Relaxed structures: TaVAl6

Biaxial strain was applied to TaVAl6 in the (010) plane. Positive strain is tensile. Indices refer to the conventional cell of the ordered crystal (Cmmm). On the tetragonal axes of the simpler crystal in which V and Ta aren't told apart, (010) is of the type {110}. The atoms and the rest of the lattice relaxed, so that the only stress is the imposed one.

TaVAl6 (Cmmm), -2% biaxial strain in the (010) plane, relaxed in r2SCAN (VASP):
{"group": "Cmmm", "cell": {"a": 5.257, "b": 16.171, "c": 8.213}, "sites": [["Al", "2a", 0, 0, 0], ["Al", "2c", 0, 0.5, 0.5], ["Al", "4i", 0, 0.3361, 0], ["Al", "4j", 0, 0.169, 0.5], ["Al", "8m", 0.25, 0.25, 0.2548], ["Al", "16r", 0.2476, 0.4166, 0.2507], ["Ta", "2d", 0, 0, 0.5], ["Ta", "4i", 0, 0.1677, 0], ["V", "2b", 0, 0.5, 0], ["V", "4j", 0, 0.3341, 0.5]]}

TaVAl6 (Cmmm), -2% biaxial strain in the (010) plane, relaxed in PBEsol (GPAW):
{"group": "Cmmm", "cell": {"a": 5.259, "b": 16.181, "c": 8.232}, "sites": [["Al", "2b", 0, 0.5, 0], ["Al", "2d", 0, 0, 0.5], ["Al", "4i", 0, 0.164, 0], ["Al", "4j", 0, 0.331, 0.5], ["Al", "8m", 0.25, 0.25, 0.2547], ["Al", "16r", 0.2477, 0.0834, 0.2506], ["Ta", "2c", 0, 0.5, 0.5], ["Ta", "4i", 0, 0.3323, 0], ["V", "2a", 0, 0, 0], ["V", "4j", 0, 0.1658, 0.5]]}

TaVAl6 (Cmmm), -1% biaxial strain in the (010) plane, relaxed in r2SCAN (VASP):
{"group": "Cmmm", "cell": {"a": 5.311, "b": 16.122, "c": 8.297}, "sites": [["Al", "2a", 0, 0, 0], ["Al", "2c", 0, 0.5, 0.5], ["Al", "4i", 0, 0.3362, 0], ["Al", "4j", 0, 0.1692, 0.5], ["Al", "8m", 0.25, 0.25, 0.2546], ["Al", "16r", 0.2477, 0.4166, 0.2507], ["Ta", "2d", 0, 0, 0.5], ["Ta", "4i", 0, 0.1677, 0], ["V", "2b", 0, 0.5, 0], ["V", "4j", 0, 0.3341, 0.5]]}

TaVAl6 (Cmmm), -1% biaxial strain in the (010) plane, relaxed in PBEsol (GPAW):
{"group": "Cmmm", "cell": {"a": 5.313, "b": 16.13, "c": 8.316}, "sites": [["Al", "2a", 0, 0, 0], ["Al", "2c", 0, 0.5, 0.5], ["Al", "4i", 0, 0.3362, 0], ["Al", "4j", 0, 0.1692, 0.5], ["Al", "8m", 0.25, 0.25, 0.2545], ["Al", "16r", 0.2478, 0.4166, 0.2507], ["Ta", "2d", 0, 0, 0.5], ["Ta", "4i", 0, 0.1677, 0], ["V", "2b", 0, 0.5, 0], ["V", "4j", 0, 0.3342, 0.5]]}

TaVAl6 (Cmmm), +1% biaxial strain in the (010) plane, relaxed in r2SCAN (VASP):
{"group": "Cmmm", "cell": {"a": 5.418, "b": 16.033, "c": 8.464}, "sites": [["Al", "2b", 0, 0.5, 0], ["Al", "2d", 0, 0, 0.5], ["Al", "4i", 0, 0.1635, 0], ["Al", "4j", 0, 0.3305, 0.5], ["Al", "8m", 0.25, 0.25, 0.2541], ["Al", "16r", 0.2478, 0.0834, 0.2508], ["Ta", "2c", 0, 0.5, 0.5], ["Ta", "4i", 0, 0.3323, 0], ["V", "2a", 0, 0, 0], ["V", "4j", 0, 0.1659, 0.5]]}

TaVAl6 (Cmmm), +1% biaxial strain in the (010) plane, relaxed in PBEsol (GPAW):
{"group": "Cmmm", "cell": {"a": 5.42, "b": 16.039, "c": 8.484}, "sites": [["Al", "2b", 0, 0.5, 0], ["Al", "2d", 0, 0, 0.5], ["Al", "4i", 0, 0.1635, 0], ["Al", "4j", 0, 0.3305, 0.5], ["Al", "8m", 0.25, 0.25, 0.254], ["Al", "16r", 0.248, 0.0834, 0.2507], ["Ta", "2c", 0, 0.5, 0.5], ["Ta", "4i", 0, 0.3323, 0], ["V", "2a", 0, 0, 0], ["V", "4j", 0, 0.1659, 0.5]]}

TaVAl6 (Cmmm), +2% biaxial strain in the (010) plane, relaxed in r2SCAN (VASP):
{"group": "Cmmm", "cell": {"a": 5.472, "b": 15.997, "c": 8.548}, "sites": [["Al", "2b", 0, 0.5, 0], ["Al", "2d", 0, 0, 0.5], ["Al", "4i", 0, 0.1634, 0], ["Al", "4j", 0, 0.3304, 0.5], ["Al", "8m", 0.25, 0.25, 0.2539], ["Al", "16r", 0.2479, 0.0834, 0.2508], ["Ta", "2c", 0, 0.5, 0.5], ["Ta", "4i", 0, 0.3324, 0], ["V", "2a", 0, 0, 0], ["V", "4j", 0, 0.1659, 0.5]]}

TaVAl6 (Cmmm), +2% biaxial strain in the (010) plane, relaxed in PBEsol (GPAW):
{"group": "Cmmm", "cell": {"a": 5.474, "b": 15.999, "c": 8.568}, "sites": [["Al", "2b", 0, 0.5, 0], ["Al", "2d", 0, 0, 0.5], ["Al", "4i", 0, 0.1634, 0], ["Al", "4j", 0, 0.3303, 0.5], ["Al", "8m", 0.25, 0.25, 0.2537], ["Al", "16r", 0.2481, 0.0834, 0.2508], ["Ta", "2c", 0, 0.5, 0.5], ["Ta", "4i", 0, 0.3323, 0], ["V", "2a", 0, 0, 0], ["V", "4j", 0, 0.1658, 0.5]]}

TaVAl6 (Cmmm), +2% biaxial strain in the (010) plane, other dimensions held, relaxed in r2SCAN (VASP):
{"group": "Cmmm", "cell": {"a": 5.472, "b": 16.077, "c": 8.548}, "sites": [["Al", "2b", 0, 0.5, 0], ["Al", "2d", 0, 0, 0.5], ["Al", "4i", 0, 0.1635, 0], ["Al", "4j", 0, 0.3305, 0.5], ["Al", "8m", 0.25, 0.25, 0.2538], ["Al", "16r", 0.2479, 0.0834, 0.2508], ["Ta", "2c", 0, 0.5, 0.5], ["Ta", "4i", 0, 0.3324, 0], ["V", "2a", 0, 0, 0], ["V", "4j", 0, 0.166, 0.5]]}

TaVAl6 (Cmmm), +2% biaxial strain in the (010) plane, other dimensions held, relaxed in PBEsol (GPAW):
{"group": "Cmmm", "cell": {"a": 5.474, "b": 16.082, "c": 8.568}, "sites": [["Al", "2b", 0, 0.5, 0], ["Al", "2d", 0, 0, 0.5], ["Al", "4i", 0, 0.1635, 0], ["Al", "4j", 0, 0.3304, 0.5], ["Al", "8m", 0.25, 0.25, 0.2537], ["Al", "16r", 0.2481, 0.0834, 0.2507], ["Ta", "2c", 0, 0.5, 0.5], ["Ta", "4i", 0, 0.3324, 0], ["V", "2a", 0, 0, 0], ["V", "4j", 0, 0.1659, 0.5]]}
